Relaxed structures: R-3m Sb2Te2Se(0001) on Pbcn BiVO4(010)

5 cells of Sb2Te2Se(0001) on 3 of BiVO4(010), with [10-10] along [10-1]; the film is strained by +4.9% and −1.3% in the plane and −1.6% along its normal. The learned potential PET-MAD placed the film on the substrate, for up to three pairs of terminations. DFT then relaxed up to 6 Å on each side of the interface, with the rest of the substrate held and the rest of the film rigid, and the same atoms of each slab alone.

The interface (24 Bi, 96 O, 30 Sb, 15 Se, 30 Te and 24 V atoms), relaxed in r2SCAN+rVV10:
219
Lattice="5.0138 5.2567 0 -10.0275 5.2567 0 0 0 67.2" pbc="T T F"
O -3.273 2.43 7.587
O 1.741 2.43 7.587
O -6.762 5.453 7.58
O -1.748 5.453 7.58
O 3.266 5.453 7.58
O -3.273 7.686 7.587
V -7.521 6.568 8.536
V -2.508 6.568 8.536
V 2.506 6.568 8.536
Bi -5.013 3.939 8.556
Bi 0.001 3.939 8.556
Bi -5.013 9.196 8.556
O -1.226 2.207 9.449
O -6.24 7.463 9.449
O -1.226 7.463 9.449
O -8.797 5.672 9.454
O -3.784 5.672 9.454
O 1.23 5.672 9.454
O -3.815 3.08 10.3
O 1.199 3.08 10.3
O -6.212 4.799 10.297
O -1.198 4.799 10.297
O 3.816 4.799 10.297
O -3.815 8.337 10.3
V -7.521 3.944 11.137
V -2.508 3.944 11.137
V 2.506 3.944 11.137
Bi 0 1.316 11.247
Bi -5.014 6.572 11.247
Bi 0 6.572 11.247
O -1.792 2.84 12.17
O -8.235 5.048 12.172
O -3.222 5.048 12.172
O 1.792 5.048 12.172
O -6.806 8.097 12.17
O -1.792 8.097 12.17
O -4.276 2.415 13.527
O 0.737 2.415 13.527
O -5.751 5.47 13.527
O -0.737 5.47 13.527
O 4.276 5.47 13.527
O -4.276 7.671 13.527
Bi -7.521 3.942 14.422
Bi -2.507 3.942 14.422
Bi 2.507 3.943 14.422
V 0 1.314 14.574
V -5.014 6.571 14.574
V 0 6.571 14.574
O -1.279 2.19 15.43
O -8.749 5.695 15.43
O -3.735 5.695 15.43
O 1.279 5.695 15.43
O -6.292 7.447 15.43
O -1.279 7.447 15.43
O -3.735 3.066 16.239
O 1.279 3.066 16.239
O -6.292 4.819 16.239
O -1.279 4.819 16.239
O 3.735 4.819 16.239
O -3.735 8.323 16.239
V -5.014 3.942 17.095
V 0 3.943 17.095
V -5.014 9.199 17.095
Bi -2.507 1.314 17.247
Bi -7.521 6.571 17.247
Bi -2.507 6.571 17.247
O -0.737 2.842 18.142
O -9.29 5.043 18.142
O -4.276 5.043 18.142
O 0.737 5.043 18.142
O -5.751 8.099 18.142
O -0.737 8.099 18.142
O -3.244 2.415 19.489
O 1.77 2.415 19.489
O -6.783 5.47 19.489
O -1.769 5.47 19.489
O 3.244 5.47 19.489
O -3.244 7.671 19.489
Bi -5.014 3.942 20.384
Bi 0 3.943 20.384
Bi -5.014 9.199 20.384
V -2.507 1.314 20.537
V -7.521 6.571 20.537
V -2.507 6.571 20.537
O -1.228 2.19 21.392
O -8.799 5.695 21.392
O -3.786 5.695 21.392
O 1.228 5.695 21.392
O -6.242 7.447 21.392
O -1.228 7.447 21.392
O -3.786 3.066 22.202
O 1.228 3.066 22.202
O -6.242 4.819 22.202
O -1.228 4.819 22.202
O 3.786 4.819 22.202
O -3.786 8.323 22.202
V -7.521 3.942 23.058
V -2.507 3.942 23.058
V 2.507 3.943 23.058
Bi 0 1.314 23.21
Bi -5.014 6.571 23.21
Bi 0 6.571 23.21
O -1.769 2.842 24.105
O -8.258 5.043 24.105
O -3.244 5.043 24.105
O 1.77 5.043 24.105
O -6.783 8.099 24.105
O -1.769 8.099 24.105
O -4.297 2.422 25.462
O 0.724 2.415 25.464
O -5.73 5.463 25.46
O -0.71 5.472 25.471
O 4.29 5.469 25.464
O -4.306 7.671 25.472
Bi -2.493 3.946 26.379
Bi 2.508 3.945 26.365
Bi -2.518 9.2 26.38
V 0 1.314 26.5
V -5.019 6.561 26.504
V 0.006 6.579 26.504
O -1.295 2.183 27.345
O -8.73 5.704 27.346
O -3.694 5.714 27.34
O 1.316 5.711 27.337
O -6.329 7.433 27.336
O -1.315 7.433 27.341
O -6.286 4.847 28.147
O -3.734 3.045 28.155
O 1.295 3.048 28.185
O -1.273 4.838 28.192
O 3.724 4.842 28.182
O -3.735 8.312 28.198
V -5.012 3.948 29.043
V 0.02 3.951 29.088
Bi -7.516 6.591 29.085
Bi -2.503 6.575 29.086
Bi 2.509 6.56 29.087
V -5.034 9.195 29.09
O -4.259 5.064 30.015
O 0.8 5.077 30.034
O -5.818 8.063 30.027
O -0.756 8.095 30.018
O -0.722 2.848 30.068
O -9.316 5.039 30.077
Te -1.09 5.075 32.748
Te 2.94 6.066 32.734
Te -8.043 7.069 32.739
Te -5.016 3.978 32.833
Te -3.965 8.096 32.76
Sb -0.396 2.584 34.433
Sb 0.622 6.82 34.445
Sb -6.404 8.861 34.438
Sb -7.378 4.666 34.471
Sb -3.353 5.768 34.464
Se -2.645 3.302 36.221
Se 1.343 4.345 36.184
Se -9.763 5.502 36.19
Se -5.756 6.585 36.217
Se -1.676 7.609 36.244
Sb -5.04 4.146 37.965
Sb -1.029 5.197 37.965
Sb 2.982 6.248 37.965
Sb -8.048 7.3 37.965
Sb -4.037 8.351 37.965
Te -0.364 2.776 39.667
Te 3.647 3.828 39.667
Te -7.383 4.879 39.667
Te -3.372 5.931 39.667
Te 0.639 6.982 39.667
Te -2.693 3.378 42.738
Te 1.318 4.429 42.738
Te -9.712 5.481 42.738
Te -5.701 6.532 42.738
Te -1.69 7.583 42.738
Sb -5.031 4.105 44.439
Sb -1.02 5.156 44.439
Sb 2.991 6.207 44.439
Sb -8.039 7.259 44.439
Sb -4.028 8.31 44.439
Se -0.356 2.728 46.191
Se -7.375 4.83 46.191
Se -3.364 5.882 46.191
Se 0.647 6.933 46.191
Se -6.372 9.036 46.191
Sb -2.7 3.445 47.94
Sb 1.311 4.496 47.94
Sb -9.719 5.547 47.94
Sb -5.708 6.599 47.94
Sb -1.697 7.65 47.94
Te 1.976 2.076 49.642
Te -5.043 4.178 49.642
Te -1.032 5.23 49.642
Te 2.979 6.281 49.642
Te -4.04 8.384 49.642
Te -0.353 2.677 52.713
Te -7.372 4.78 52.713
Te -3.361 5.831 52.713
Te 0.65 6.882 52.713
Te -6.369 8.985 52.713
Sb -2.691 3.404 54.415
Sb 1.32 4.455 54.415
Sb -9.711 5.506 54.415
Sb -5.7 6.558 54.415
Sb -1.689 7.609 54.415
Se 1.977 2.094 56.173
Se -5.043 4.197 56.173
Se -1.032 5.248 56.173
Se 2.979 6.299 56.173
Se -4.04 8.402 56.173
Sb -0.372 2.839 57.937
Sb 3.639 3.89 57.937
Sb -7.391 4.942 57.937
Sb -3.38 5.993 57.937
Sb 0.631 7.044 57.937
Te 0.293 0.434 59.626
Te -2.716 3.588 59.626
Te 1.295 4.639 59.626
Te -5.724 6.742 59.626
Te -1.713 7.793 59.626

The strained slab of R-3m Sb2Te2Se(0001) alone (30 Sb, 15 Se and 30 Te atoms), relaxed in r2SCAN+rVV10:
75
Lattice="5.0138 5.2567 0 -10.0275 5.2567 0 0 0 40.32" pbc="T T F"
Te -5.03 3.955 6.723
Te -1.019 5.008 6.726
Te 2.993 6.06 6.726
Te -8.039 7.111 6.727
Te -4.027 8.16 6.726
Sb -0.355 2.604 8.413
Sb -7.372 4.706 8.411
Sb -3.364 5.755 8.411
Sb 0.649 6.81 8.412
Sb -6.37 8.911 8.412
Se -2.704 3.354 10.179
Se 1.307 4.405 10.177
Se -9.723 5.457 10.177
Se -5.713 6.507 10.178
Se -1.703 7.558 10.177
Sb -5.058 4.129 11.935
Sb -1.047 5.181 11.935
Sb 2.964 6.232 11.935
Sb -8.066 7.283 11.935
Sb -4.055 8.335 11.935
Te -0.382 2.76 13.637
Te 3.629 3.812 13.637
Te -7.401 4.863 13.637
Te -3.39 5.914 13.637
Te 0.621 6.966 13.637
Te -2.711 3.361 16.708
Te 1.3 4.413 16.708
Te -9.73 5.464 16.708
Te -5.719 6.516 16.708
Te -1.708 7.567 16.708
Sb -5.049 4.088 18.41
Sb -1.038 5.14 18.41
Sb 2.973 6.191 18.41
Sb -8.057 7.242 18.41
Sb -4.046 8.294 18.41
Se -0.374 2.712 20.161
Se -7.393 4.814 20.161
Se -3.382 5.866 20.161
Se 0.629 6.917 20.161
Se -6.391 9.02 20.161
Sb -2.718 3.429 21.911
Sb 1.293 4.48 21.911
Sb -9.737 5.531 21.911
Sb -5.726 6.582 21.911
Sb -1.715 7.634 21.911
Te 1.958 2.059 23.613
Te -5.061 4.162 23.613
Te -1.05 5.213 23.613
Te 2.961 6.265 23.613
Te -4.059 8.367 23.613
Te -0.371 2.661 26.683
Te -7.39 4.763 26.683
Te -3.379 5.815 26.683
Te 0.632 6.866 26.683
Te -6.388 8.969 26.683
Sb -2.709 3.388 28.385
Sb 1.302 4.439 28.385
Sb -9.729 5.49 28.385
Sb -5.718 6.542 28.385
Sb -1.707 7.593 28.385
Se 1.958 2.078 30.144
Se -5.061 4.18 30.144
Se -1.05 5.232 30.144
Se 2.961 6.283 30.144
Se -4.058 8.386 30.144
Sb -0.39 2.823 31.908
Sb 3.621 3.874 31.908
Sb -7.409 4.925 31.908
Sb -3.398 5.977 31.908
Sb 0.613 7.028 31.908
Te 0.274 0.417 33.597
Te -2.734 3.571 33.597
Te 1.277 4.623 33.597
Te -5.742 6.725 33.597
Te -1.731 7.777 33.597
